Relaxed structures: P-4m2 Ga2AsP(100) [zincblende (110)] on I4/mcm AgAuF4(110)

2 cells of Ga2AsP(100) on 1 of AgAuF4(110), with [011] along [1-11]; the film is strained by +1.6% and −2.9% in the plane and +0.9% along its normal. The learned potential PET-MAD placed the film on the substrate, for up to three pairs of terminations. DFT then relaxed up to 6 Å on each side of the interface, with the rest of the substrate held and the rest of the film rigid, and the same atoms of each slab alone.

The strained slab of P-4m2 Ga2AsP(100) [zincblende (110)] alone (12 As, 24 Ga and 12 P atoms), relaxed in r2SCAN+rVV10:
48
Lattice="6.7072 0 0 -1.9926 6.4043 0 0 0 35.84" pbc="T T F"
P 5.946 0.734 6.837
P 1.596 3.937 6.837
Ga 1.312 1.677 7.376
Ga 3.669 4.879 7.375
Ga 5.056 1.391 8.934
Ga 0.706 4.593 8.934
As 2.75 0.62 8.981
As 5.107 3.822 8.981
P 6.085 0.635 10.95
P 1.735 3.837 10.95
Ga 1.607 1.463 10.966
Ga 3.964 4.665 10.966
As 2.743 0.623 12.929
Ga 5.038 1.399 12.928
As 5.1 3.825 12.929
Ga 0.688 4.601 12.928
P 6.105 0.635 14.902
Ga 1.628 1.467 14.903
P 1.755 3.837 14.902
Ga 3.985 4.669 14.903
As 2.743 0.623 16.877
Ga 5.038 1.399 16.876
As 5.1 3.825 16.877
Ga 0.688 4.601 16.876
P 6.105 0.635 18.849
P 1.755 3.837 18.849
Ga 1.628 1.467 18.851
Ga 3.985 4.669 18.851
As 2.743 0.623 20.825
Ga 5.038 1.399 20.823
As 5.1 3.825 20.825
Ga 0.688 4.601 20.823
P 6.105 0.635 22.797
Ga 1.628 1.467 22.798
P 1.755 3.837 22.797
Ga 3.985 4.669 22.798
Ga 5.03 1.426 24.739
Ga 0.68 4.628 24.739
As 2.723 0.655 24.801
As 5.081 3.857 24.801
P 6.098 0.638 26.705
P 1.748 3.84 26.705
Ga 1.622 1.465 26.851
Ga 3.979 4.667 26.851
Ga 4.704 1.66 28.275
Ga 0.354 4.863 28.275
As 2.593 0.745 29.002
As 4.951 3.947 29.002

The interface (12 Ag, 12 As, 12 Au, 48 F, 24 Ga and 12 P atoms), relaxed in r2SCAN+rVV10:
120
Lattice="6.7072 0 0 -1.9926 6.4043 0 0 0 60.48" pbc="T T F"
Ag 4.521 1.568 6.67
F 2.365 0.949 6.841
F -0.034 2.221 6.849
Au 1.173 1.593 8.255
F 5.193 0.291 8.546
F 3.889 2.894 8.52
F 1.647 4.414 8.51
Au 3.541 4.793 8.528
F -1.272 5.17 8.519
F 2.337 0.911 9.666
F 0.031 2.292 9.675
Ag 0.188 4.803 10.388
Ag 4.532 1.603 10.517
F 4.665 3.996 11.113
F 2.409 5.611 11.113
F 5.947 1.302 12.484
Au 1.179 1.601 12.484
F 3.117 1.901 12.484
F 0.889 3.541 12.484
Au 3.536 4.803 12.484
F -0.524 6.065 12.484
F 4.65 3.983 13.874
F 2.422 5.624 13.874
Ag 4.532 1.601 14.472
Ag 0.182 4.803 14.472
F 2.293 0.781 15.07
F 0.064 2.421 15.07
F 5.239 0.339 16.46
Au 1.179 1.601 16.46
F 3.826 2.863 16.46
F 1.597 4.504 16.46
Au 3.536 4.803 16.46
F -1.233 5.103 16.46
F 2.293 0.781 17.851
F 0.064 2.421 17.851
Ag 4.532 1.601 18.448
Ag 0.182 4.803 18.448
F 4.65 3.983 19.046
F 2.422 5.624 19.046
F 5.947 1.302 20.436
Au 1.179 1.601 20.436
F 3.117 1.901 20.436
F 0.889 3.541 20.436
Au 3.536 4.803 20.436
F -0.524 6.065 20.436
F 4.65 3.983 21.827
F 2.422 5.624 21.827
Ag 4.532 1.601 22.425
Ag 0.182 4.803 22.425
F 2.293 0.781 23.022
F 0.064 2.421 23.022
F 5.239 0.339 24.413
Au 1.179 1.601 24.413
F 3.826 2.863 24.413
F 1.597 4.504 24.413
Au 3.536 4.803 24.413
F -1.233 5.103 24.413
F 2.283 0.794 25.813
F 0.063 2.423 25.78
Ag 0.17 4.834 26.389
Ag 4.505 1.629 26.472
F 2.523 5.538 26.937
F 4.753 3.968 27.253
F 5.991 1.303 28.292
F 0.887 3.542 28.271
Au 1.187 1.628 28.402
F 3.09 1.963 28.485
Au 3.515 4.876 28.474
F -0.518 6.1 28.53
F 2.252 5.816 29.596
F 4.522 4.221 30.112
Ag 0.173 4.799 30.305
As 6.025 0.738 31.575
As 1.756 3.734 31.869
Ga 3.94 4.775 32.06
Ga 1.443 1.419 32.394
Ga 5.108 1.401 33.767
P 2.884 0.515 33.95
P 5.158 3.785 33.856
Ga 0.696 4.548 33.89
As 6.17 0.574 35.826
Ga 1.776 1.325 35.896
As 1.834 3.75 35.879
Ga 4.133 4.541 35.862
P 2.836 0.556 37.84
Ga 5.065 1.388 37.841
P 5.193 3.758 37.84
Ga 0.716 4.59 37.841
As 6.181 0.544 39.815
Ga 1.768 1.32 39.814
As 1.831 3.746 39.815
Ga 4.126 4.522 39.814
P 2.836 0.556 41.787
Ga 5.065 1.388 41.789
P 5.193 3.758 41.787
Ga 0.716 4.59 41.789
As 6.181 0.544 43.763
Ga 1.768 1.32 43.761
As 1.831 3.746 43.763
Ga 4.126 4.522 43.761
P 2.836 0.556 45.735
Ga 5.065 1.388 45.737
P 5.193 3.758 45.735
Ga 0.716 4.59 45.737
As 6.181 0.544 47.71
Ga 1.768 1.32 47.709
As 1.831 3.746 47.71
Ga 4.126 4.522 47.709
P 2.812 0.558 49.684
Ga 5.043 1.386 49.67
P 5.169 3.761 49.684
Ga 0.693 4.588 49.67
As 6.184 0.544 51.654
Ga 1.779 1.32 51.7
As 1.834 3.746 51.654
Ga 4.136 4.522 51.7
Ga 4.751 1.595 53.268
Ga 0.401 4.797 53.268
P 2.675 0.655 53.799
P 5.032 3.857 53.799

The strained slab of P-4m2 Ga2AsP(100) [zincblende (110)] alone (12 As, 24 Ga and 12 P atoms), relaxed in r2SCAN+rVV10:
48
Lattice="6.7072 0 0 -1.9926 6.4043 0 0 0 35.84" pbc="T T F"
As 6.016 0.673 6.838
As 1.665 3.876 6.838
Ga 1.42 1.588 7.569
Ga 3.776 4.789 7.569
Ga 5.051 1.391 8.99
Ga 0.7 4.594 8.99
P 2.818 0.566 9.135
P 5.174 3.768 9.135
As 6.151 0.58 11.042
As 1.801 3.782 11.042
Ga 1.751 1.35 11.1
Ga 4.108 4.552 11.1
P 2.823 0.562 13.043
Ga 5.053 1.394 13.045
P 5.18 3.764 13.043
Ga 0.703 4.596 13.045
As 6.168 0.55 15.019
Ga 1.756 1.327 15.017
As 1.818 3.753 15.019
Ga 4.113 4.529 15.017
P 2.823 0.562 16.991
Ga 5.053 1.394 16.992
P 5.18 3.764 16.991
Ga 0.703 4.596 16.992
As 6.168 0.55 18.966
Ga 1.756 1.327 18.965
As 1.818 3.753 18.966
Ga 4.113 4.529 18.965
P 2.823 0.562 20.939
Ga 5.053 1.394 20.94
P 5.18 3.764 20.939
Ga 0.703 4.596 20.94
As 6.168 0.55 22.914
Ga 1.756 1.327 22.913
As 1.818 3.753 22.914
Ga 4.113 4.529 22.913
P 2.8 0.565 24.888
Ga 5.031 1.392 24.874
P 5.157 3.767 24.888
Ga 0.681 4.594 24.874
As 6.171 0.551 26.858
Ga 1.767 1.326 26.903
As 1.821 3.753 26.858
Ga 4.124 4.528 26.903
Ga 4.739 1.601 28.471
Ga 0.389 4.804 28.471
P 2.663 0.661 29.002
P 5.02 3.863 29.002
